Relaxed structures: RuAl(110) on MgO(001) (rock salt structure)

The metal film is strained to fit the substrate, and the learned potential PET-MAD placed it. DFT then relaxed the substrate's upper half and the film's two nearest planes, with the rest of the film rigid.

The substrate's slab alone (40 Mg and 40 O atoms), relaxed in r2SCAN+rVV10:
80
Lattice="2.9665 2.9665 0 -14.8323 14.8323 0 0 0 26.2946" pbc="T T F"
Mg 0 0 5.54
O -1.483 1.483 5.5
O 1.483 1.483 5.5
Mg -2.966 2.966 5.54
Mg 0 2.966 5.54
O -4.45 4.45 5.5
O -1.483 4.45 5.5
Mg -5.933 5.933 5.54
Mg -2.966 5.933 5.54
O -7.416 7.416 5.5
O -4.45 7.416 5.5
Mg -8.899 8.899 5.54
Mg -5.933 8.899 5.54
O -10.383 10.383 5.5
O -7.416 10.383 5.5
Mg -11.866 11.866 5.54
Mg -8.899 11.866 5.54
O -13.349 13.349 5.5
O -10.383 13.349 5.5
Mg -11.866 14.832 5.54
O 0 0 7.622
Mg -1.483 1.483 7.622
Mg 1.483 1.483 7.622
O -2.966 2.966 7.622
O 0 2.966 7.622
Mg -4.45 4.45 7.622
Mg -1.483 4.45 7.622
O -5.933 5.933 7.622
O -2.966 5.933 7.622
Mg -7.416 7.416 7.622
Mg -4.45 7.416 7.622
O -8.899 8.899 7.622
O -5.933 8.899 7.622
Mg -10.383 10.383 7.622
Mg -7.416 10.383 7.622
O -11.866 11.866 7.622
O -8.899 11.866 7.622
Mg -13.349 13.349 7.622
Mg -10.383 13.349 7.622
O -11.866 14.832 7.622
Mg 0 0 9.72
O -1.483 1.483 9.72
O 1.483 1.483 9.72
Mg -2.966 2.966 9.72
Mg 0 2.966 9.72
O -4.45 4.45 9.72
O -1.483 4.45 9.72
Mg -5.933 5.933 9.72
Mg -2.966 5.933 9.72
O -7.416 7.416 9.72
O -4.45 7.416 9.72
Mg -8.899 8.899 9.72
Mg -5.933 8.899 9.72
O -10.383 10.383 9.72
O -7.416 10.383 9.72
Mg -11.866 11.866 9.72
Mg -8.899 11.866 9.72
O -13.349 13.349 9.72
O -10.383 13.349 9.72
Mg -11.866 14.832 9.72
O 0 0 11.841
Mg -1.483 1.483 11.801
Mg 1.483 1.483 11.801
O -2.967 2.966 11.841
O 0 2.966 11.841
Mg -4.45 4.45 11.801
Mg -1.483 4.45 11.801
O -5.933 5.933 11.841
O -2.967 5.933 11.841
Mg -7.416 7.416 11.801
Mg -4.45 7.416 11.801
O -8.899 8.899 11.841
O -5.933 8.899 11.841
Mg -10.383 10.383 11.801
Mg -7.416 10.383 11.801
O -11.866 11.866 11.841
O -8.899 11.866 11.841
Mg -13.349 13.349 11.801
Mg -10.383 13.349 11.801
O -11.866 14.832 11.841

The strained film alone (28 Al and 28 Ru atoms), relaxed in r2SCAN+rVV10:
56
Lattice="2.9665 2.9665 0 -14.8323 14.8323 0 0 0 26.2946" pbc="T T F"
Ru 1.679 2.652 13.949
Ru -0.44 4.771 13.949
Ru -2.559 6.89 13.949
Ru -4.678 9.008 13.949
Ru -6.797 11.127 13.949
Ru -8.916 13.246 13.949
Ru -11.035 15.365 13.949
Al -0.864 2.228 13.963
Al -2.983 4.347 13.963
Al -5.102 6.466 13.963
Al -7.221 8.585 13.963
Al -9.339 10.704 13.963
Al -11.458 12.823 13.963
Al -13.577 14.942 13.963
Ru 0.195 1.168 16.049
Ru -1.924 3.287 16.049
Al 0.619 3.711 16.044
Ru -4.043 5.406 16.049
Al -1.5 5.83 16.044
Ru -6.162 7.525 16.049
Al -3.619 7.949 16.044
Ru -8.281 9.644 16.049
Al -5.738 10.067 16.044
Ru -10.4 11.763 16.049
Al -7.857 12.186 16.044
Ru -12.519 13.881 16.049
Al -9.976 14.305 16.044
Al -12.095 16.424 16.044
Al -0.865 2.227 18.129
Ru 1.678 2.651 18.129
Al -2.984 4.346 18.129
Ru -0.441 4.77 18.129
Al -5.102 6.465 18.129
Ru -2.56 6.889 18.129
Al -7.221 8.584 18.129
Ru -4.679 9.008 18.129
Al -9.34 10.703 18.129
Ru -6.798 11.127 18.129
Al -11.459 12.822 18.129
Ru -8.916 13.245 18.129
Al -13.578 14.941 18.129
Ru -11.035 15.364 18.129
Ru 0.195 1.168 20.234
Ru -1.924 3.287 20.234
Al 0.619 3.71 20.234
Ru -4.043 5.406 20.234
Al -1.5 5.829 20.234
Ru -6.162 7.524 20.234
Al -3.619 7.948 20.234
Ru -8.281 9.643 20.234
Al -5.738 10.067 20.234
Ru -10.4 11.762 20.234
Al -7.857 12.186 20.234
Ru -12.519 13.881 20.234
Al -9.976 14.305 20.234
Al -12.095 16.424 20.234
